Relaxed surfaces of TeK2Ba2O6 (C2/c)

Miller indices refer to the conventional cell with roughly a = 10.4 Å, b = 10.2 Å, c = 7.3 Å, beta = 91.0°. A slab's termination, or an adsorbate's site, needn't be the most stable one. Unless it was free, the lattice is the bulk crystal's, which may come from another functional.

A (100) slab (8 Ba, 8 K, 24 O and 4 Te atoms), relaxed in r2SCAN with the first 16 atoms held:
44
Lattice="7.1612 0 0 0 10.1823 0 0 0 26.2511" pbc="T T F"
Ba 0.779 0.778 11.297
Ba 4.359 9.405 11.297
O 4.155 4.181 11.407
O 0.574 6.001 11.407
O 3.253 1.63 12.227
O 6.834 8.552 12.227
K 5.473 2.79 13.126
K 1.892 4.036 13.126
K 5.473 6.146 13.126
K 1.892 7.392 13.126
O 0.531 1.63 14.024
O 4.112 8.552 14.024
O 6.791 4.181 14.844
O 3.21 6.001 14.844
Ba 3.006 0.778 14.955
Ba 6.586 9.405 14.955
K 5.323 0.976 8.22
K 1.743 9.206 8.22
O 4.153 3.417 8.843
O 0.573 6.765 8.843
O 3.099 0.889 9.581
O 6.68 9.293 9.581
Ba 6.512 4.393 9.79
Ba 2.931 5.789 9.79
O 1.788 3.212 10.392
O 5.369 6.97 10.392
Te 3.621 2.537 10.483
Te 0.041 7.646 10.483
O 5.495 1.858 10.645
O 1.915 8.324 10.645
O 5.413 1.928 15.57
O 1.832 8.254 15.57
Te 0.103 2.524 15.756
Te 3.684 7.658 15.756
O 1.986 3.191 15.95
O 5.567 6.991 15.95
Ba 4.47 4.357 16.419
Ba 0.889 5.825 16.419
O 0.644 0.909 16.627
O 4.224 9.274 16.627
O 6.861 3.481 17.432
O 3.28 6.702 17.432
K 1.614 2.147 18.486
K 5.194 8.035 18.486

A (111) slab (12 Ba, 12 K, 36 O and 6 Te atoms), relaxed in r2SCAN:
66
Lattice="7.2964 0 0 -0.2915 10.2905 0 0 0 29.5389" pbc="T T F"
O 6.596 8.608 8.045
O 4.094 1.618 8.133
K 6.313 3.312 8.077
Ba 4.336 6.777 8.068
Ba 1.857 0.042 8.321
O 6.618 5.967 8.825
O 3.965 4.349 8.878
O 1.777 7.634 8.992
O 1.675 2.503 9.062
K 1.553 5.004 9.479
K 5.607 0.075 9.571
Te -0.139 7.669 9.618
Te 3.533 2.589 9.682
O 5.242 7.739 10.284
O 5.335 2.564 10.457
O 0.283 9.346 10.509
O 3.201 0.832 10.615
O 0.403 6.69 11.231
O 2.972 3.582 11.306
Ba 5.37 5.123 11.292
K 0.666 1.813 11.515
Ba 2.69 8.493 11.49
K 6.282 8.511 12.929
Ba 4.305 1.793 12.955
O 6.662 3.662 13.182
Ba 1.682 5.14 13.226
O 4.011 6.735 13.188
O 3.756 9.46 13.829
O 6.702 0.977 13.874
O 1.622 7.72 14.019
O 1.764 2.517 14.111
K 1.329 10.207 14.632
Te 7.201 2.619 14.769
Te 3.407 7.765 14.769
K 5.484 5.322 14.907
O 5.341 2.722 15.428
O 5.191 7.81 15.52
O 0.403 4.262 15.665
O 3.057 6.07 15.71
Ba 5.423 0.099 16.313
O 0.443 1.577 16.356
O 2.802 8.794 16.351
Ba 2.8 3.446 16.584
K 0.531 7.018 16.61
K 6.439 3.426 18.024
Ba 4.124 7.037 18.049
Ba 1.735 0.115 18.247
O 4.133 1.657 18.233
O 6.41 8.839 18.308
O 3.904 4.407 18.924
O 6.53 6.184 19.03
O 1.77 2.675 19.082
O 1.571 7.79 19.255
Te 3.572 2.65 19.856
Te 6.953 7.86 19.921
K 1.498 5.164 19.968
K 5.552 0.234 20.06
O 5.43 2.736 20.477
O 5.036 7.895 20.547
O 3.14 0.89 20.661
O 0.196 9.563 20.714
Ba 5.248 5.197 21.218
O 3.011 3.621 21.406
K 0.792 1.927 21.462
O 0.217 6.921 21.494
Ba 2.477 8.752 21.471

A (100) slab (8 Ba, 8 K, 24 O and 4 Te atoms), relaxed in r2SCAN with the first 14 atoms held:
44
Lattice="7.1612 0 0 0 10.1823 0 0 0 25.353" pbc="T T F"
O 3.049 1.63 11.329
O 6.63 8.552 11.329
K 5.269 2.79 12.227
K 1.688 4.036 12.227
K 5.269 6.146 12.227
K 1.688 7.392 12.227
O 0.327 1.63 13.126
O 3.908 8.552 13.126
O 6.587 4.181 13.946
O 3.006 6.001 13.946
Ba 2.802 0.778 14.056
Ba 6.382 9.405 14.056
O 5.249 1.9 14.741
O 1.669 8.283 14.741
O 3.957 3.649 8.11
O 0.377 6.533 8.11
O 2.89 1.095 8.694
O 6.471 9.088 8.694
Ba 6.408 4.292 8.77
Ba 2.828 5.89 8.77
Te 3.453 2.634 9.64
O 1.616 3.309 9.587
O 5.196 6.873 9.587
Te 7.034 7.548 9.64
O 5.299 1.944 9.814
O 1.718 8.239 9.814
Ba 0.604 0.74 9.918
Ba 4.185 9.443 9.918
O 3.919 4.223 10.705
O 0.338 5.959 10.705
Te 7.105 2.533 14.825
Te 3.525 7.649 14.825
O 1.792 3.207 15.102
O 5.373 6.976 15.102
Ba 4.262 4.363 15.415
Ba 0.682 5.819 15.415
O 0.47 0.942 15.874
O 4.05 9.24 15.874
O 6.591 3.455 16.521
O 3.011 6.727 16.521
K 5.309 1.041 17.16
K 1.728 9.141 17.16
K 1.406 2.651 17.756
K 4.987 7.531 17.756

A (010) slab (12 Ba, 12 K, 36 O and 6 Te atoms), relaxed in r2SCAN:
66
Lattice="7.1612 0 0 0.2038 10.4511 0 0 0 29.5184" pbc="T T F"
O 4.215 3.37 8.001
O 6.731 7.081 8.001
Ba 6.432 1.684 8.148
Ba 4.514 8.767 8.148
K 1.892 5.226 8.217
O 4.046 0.795 8.892
O 6.9 9.656 8.892
O 1.702 2.532 9.043
O 2.083 7.919 9.043
K 5.473 5.226 9.255
Te 3.599 2.588 9.616
Te 0.186 7.863 9.616
K 1.79 0 9.934
O 5.506 2.684 10.309
O 5.44 7.768 10.309
O 3.272 4.339 10.504
O 0.512 6.112 10.504
K 5.371 0 11.298
O 3.077 1.765 11.298
O 0.707 8.686 11.298
Ba 0.789 3.423 11.449
Ba 2.996 7.028 11.449
Ba 4.37 3.395 12.957
Ba 6.576 7.056 12.957
O 6.689 1.714 13.125
O 4.257 8.737 13.125
K 1.79 0 13.283
O 6.834 4.328 13.841
O 4.111 6.124 13.841
O 1.913 2.709 14.12
O 1.871 7.742 14.12
K 5.371 0 14.546
Te 0.051 2.613 14.759
Te 3.733 7.838 14.759
K 1.892 5.226 14.972
O 5.35 2.516 15.398
O 5.596 7.935 15.398
O 0.429 0.898 15.677
O 3.356 9.553 15.677
K 5.473 5.226 16.236
O 0.574 3.511 16.393
O 3.21 6.94 16.393
Ba 2.893 1.83 16.561
Ba 0.891 8.621 16.561
Ba 6.474 1.802 18.07
Ba 4.471 8.649 18.07
O 4.186 3.46 18.22
K 1.892 5.226 18.22
O 6.76 6.991 18.22
O 3.991 0.887 19.014
O 6.955 9.564 19.014
O 1.758 2.542 19.209
O 2.027 7.909 19.209
K 5.473 5.226 19.584
Te 3.664 2.637 19.902
Te 7.281 7.814 19.902
K 1.79 0 20.264
O 5.561 2.693 20.476
O 5.384 7.758 20.476
O 3.217 4.43 20.626
O 0.567 6.021 20.626
K 5.371 0 21.302
Ba 0.831 3.542 21.371
Ba 2.953 6.91 21.371
O 3.049 1.855 21.518
O 0.736 8.596 21.518

A (110) slab (8 Ba, 8 K, 24 O and 4 Te atoms), relaxed in r2SCAN with the first 15 atoms held:
44
Lattice="7.1612 0 0 0.1019 7.2956 0 0 0 29.494" pbc="T T F"
Te 0.051 0.095 12.302
O 5.453 6.869 12.696
O 6.834 1.962 12.843
Ba 3.006 5.596 13.022
O 4.112 3.248 14.097
Ba 6.586 4.51 14.136
O 0.676 6.89 14.098
K 1.892 1.796 14.301
K 5.473 0.926 15.193
O 1.873 4.218 15.417
O 4.257 5.62 15.401
Te 3.733 3.838 15.949
O 3.21 2.056 16.497
O 5.594 3.458 16.481
K 1.994 6.749 16.705
K 5.076 0.691 8.014
O 4.175 5.462 8.25
O 1.801 4.221 8.38
Te 3.55 3.819 8.917
O 3.01 1.967 9.083
O 5.343 3.158 9.173
K 1.92 6.751 9.314
Ba 0.654 2.935 10.318
K 5.675 5.585 10.285
O 6.65 0.578 10.491
O 3.325 4.237 10.761
Ba 4.323 1.844 11.646
O 0.563 5.542 11.776
O 1.896 0.64 11.874
K 5.618 5.885 17.601
Ba 0.915 3.106 17.796
O 3.349 4.447 17.773
O 6.783 0.783 17.962
Ba 4.485 2.061 18.926
O 0.619 5.656 19.089
O 2.033 0.812 19.242
Te 0.194 0.25 19.744
Ba 3.125 5.742 20.089
O 5.608 6.973 20.142
O 7.068 2.12 20.319
O 4.204 3.696 20.948
Ba 6.477 4.526 21.254
O 0.96 6.921 21.437
K 2.313 1.873 21.755
